Relaxed surfaces of YAs (P-6m2)

Miller indices refer to the conventional cell with roughly a = 4.0 Å, c = 3.6 Å. A slab's termination, or an adsorbate's site, needn't be the most stable one. Unless it was free, the lattice is the bulk crystal's, which may come from another functional.

A (11-22) slab (12 As and 12 Y atoms), relaxed in r2SCAN:
24
Lattice="5.4321 0 0 0 6.942 0 0 0 30.1794" pbc="T T F"
As 3.003 0.995 7.607
Y 0.298 0.212 7.834
As 1.026 4.637 8.888
Y 3.795 3.437 8.964
As 5.252 1.197 10.436
Y 2.576 6.914 10.377
Y 0.943 3.509 11.652
As 3.653 4.587 11.668
Y 4.994 0.005 13.1
As 2.277 1.141 13.077
Y 3.435 3.458 14.388
As 0.715 4.618 14.384
As 4.75 1.147 15.796
Y 2.029 6.929 15.792
Y 0.47 3.476 17.079
As 3.187 4.612 17.103
Y 4.521 0.038 18.527
As 1.812 1.116 18.512
As 0.212 4.668 19.744
Y 2.888 3.443 19.803
Y 1.669 6.908 21.216
As 4.438 1.166 21.291
Y 5.166 3.683 22.345
As 2.462 4.466 22.573

A (11-22) slab (24 As and 24 Y atoms), relaxed in r2SCAN:
48
Lattice="5.4321 0 0 0 13.884 0 0 0 31.5321" pbc="T T F"
As 3.209 0.919 7.66
Y 0.491 0.249 7.892
As 1.24 11.579 8.907
Y 3.978 3.425 9.008
As 1.275 4.485 8.954
Y 4.023 10.627 9.122
As 4.904 8.164 10.147
Y 2.253 6.845 10.24
Y 2.696 0.033 10.48
As 5.371 1.15 10.522
Y 1.028 3.497 11.691
As 3.712 4.621 11.686
Y 0.991 10.403 11.659
As 3.727 11.581 11.748
Y 4.805 6.966 12.911
As 2.078 8.055 12.92
Y 5.101 0.014 13.193
As 2.384 1.149 13.173
Y 3.493 3.486 14.421
As 0.747 4.622 14.408
Y 3.459 10.408 14.412
As 0.769 11.536 14.401
As 4.584 8.083 15.649
Y 1.866 6.942 15.656
Y 2.12 0 15.876
As 4.834 1.141 15.883
Y 0.526 3.466 17.12
As 3.216 4.594 17.131
Y 0.492 10.428 17.111
As 3.238 11.564 17.124
Y 4.316 6.956 18.339
As 1.602 8.091 18.359
Y 4.613 0.024 18.621
As 1.907 1.113 18.612
As 0.259 4.639 19.784
Y 2.958 10.439 19.841
As 0.274 11.563 19.846
Y 2.994 3.461 19.873
As 4.047 8.092 21.01
Y 1.29 6.975 21.052
Y 1.732 13.787 21.292
As 4.514 1.222 21.385
Y 5.395 3.685 22.41
Y 0.007 10.367 22.524
As 2.746 4.637 22.625
As 2.711 11.427 22.578
Y 3.494 7.191 23.64
As 0.776 7.861 23.872

A (20-21) slab (10 As and 10 Y atoms), relaxed in r2SCAN with the first 8 atoms held:
20
Lattice="4.008 0 0 2.004 8.1133 0 0 0 29.6793" pbc="T T F"
Y 2.004 1.829 12.356
As 2.004 7.791 12.617
Y 2.004 5.143 13.925
As 4.008 2.991 14.186
Y 4.008 0.344 15.493
As 4.008 6.306 15.755
Y 4.008 3.659 17.062
As 2.004 1.506 17.323
As 4.008 5.768 7.936
Y 2.004 7.665 7.876
As 2.004 1.19 9.194
Y 4.008 3.344 9.322
Y 4.008 6.597 10.849
As 2.004 4.436 11.087
As 2.004 4.838 18.746
Y 4.008 7.021 18.65
Y 2.004 2.132 20.386
As 4.008 0.012 20.49
Y 2.004 5.473 21.516
As 4.008 3.658 21.868

A (10-11) slab (6 As and 6 Y atoms), relaxed in r2SCAN with the first 4 atoms held:
12
Lattice="4.008 0 0 2.004 5.049 0 0 0 28.3236" pbc="T T F"
As 2.004 0.536 12.691
Y 4.008 2.663 13.112
As 2.004 3.199 15.212
Y 2.004 0.277 15.632
As 4.008 0.295 7.685
Y 2.004 2.391 8.076
As 4.008 2.922 10.214
Y 2.004 5.043 10.536
As 4.008 0.851 17.746
Y 2.004 2.95 18.119
As 4.008 3.524 20.399
Y 4.008 0.492 20.468

A (30-31) slab (28 As and 28 Y atoms), relaxed in r2SCAN with the first 24 atoms held:
56
Lattice="4.008 0 0 0 23.0693 0 0 0 30.1955" pbc="T T F"
Y 2.004 2.452 12.063
Y 0 13.987 12.063
As 0 0.356 12.615
As 2.004 11.89 12.615
Y 2.004 5.949 13.167
Y 0 17.484 13.167
As 0 3.852 13.719
As 2.004 15.387 13.719
Y 2.004 9.446 14.27
Y 0 20.98 14.27
As 0 7.349 14.822
As 2.004 18.884 14.822
Y 0 1.408 15.374
Y 2.004 12.942 15.374
As 0 10.846 15.925
As 2.004 22.381 15.925
Y 0 4.904 16.477
Y 2.004 16.439 16.477
As 2.004 2.808 17.029
As 0 14.343 17.029
Y 0 8.401 17.58
Y 2.004 19.936 17.58
As 2.004 6.305 18.132
As 0 17.839 18.132
Y 2.005 10.923 7.885
Y 4.007 22.457 7.885
As 0.001 9.088 8.164
As 2.003 20.623 8.164
As 2.003 1.175 9.027
As 0.001 12.71 9.027
Y 4.007 3.179 9.126
Y 2.005 14.713 9.126
Y 4.004 7.027 9.978
Y 2.008 18.562 9.978
As 2.003 4.903 10.174
As 0.001 16.438 10.174
Y 0.001 10.452 11.024
Y 2.003 21.986 11.024
As 2.002 8.368 11.575
As 0.002 19.902 11.575
Y 1.624 0.312 18.549
Y 0.38 11.846 18.549
As 2.353 9.979 19.189
As 3.659 21.513 19.189
Y 2.877 3.63 19.815
Y 3.135 15.165 19.815
As 0.929 5.714 20.309
As 1.075 17.249 20.309
As 1.155 1.782 20.967
As 0.849 13.317 20.967
Y 2.655 7.862 21.132
Y 3.357 19.397 21.132
Y 2.657 11.311 21.81
Y 3.355 22.846 21.81
As 0.669 9.375 22.443
As 1.335 20.91 22.443
